Relaxed structures from a DFT study of the gas-phase insertion Al(CH3)3 + SiF2 → Al(SiF2CH3)(CH3)2

They can include metastable forms and fragments. Learned potentials proposed many of the starting structures.

A free molecule (1 Al, 3 C, 2 F, 9 H and 1 Si atoms, singlet), relaxed in ωB97X-D3(BJ):
16
pbc="F F F"
Al 0.075 0.906 0.245
C 2.027 0.894 0.315
H 2.457 0.577 -0.652
H 2.465 1.872 0.573
H 2.385 0.162 1.061
C -0.977 2.482 0.705
H -0.988 3.182 -0.151
H -2.027 2.248 0.942
H -0.543 3.035 1.555
C -0.096 -2.724 -0.634
H 0.743 -2.602 -1.338
H -0.735 -3.546 -0.993
H 0.321 -3.01 0.345
Si -1.067 -1.146 -0.498
F -2.319 -1.452 0.477
F -1.722 -0.878 -1.952
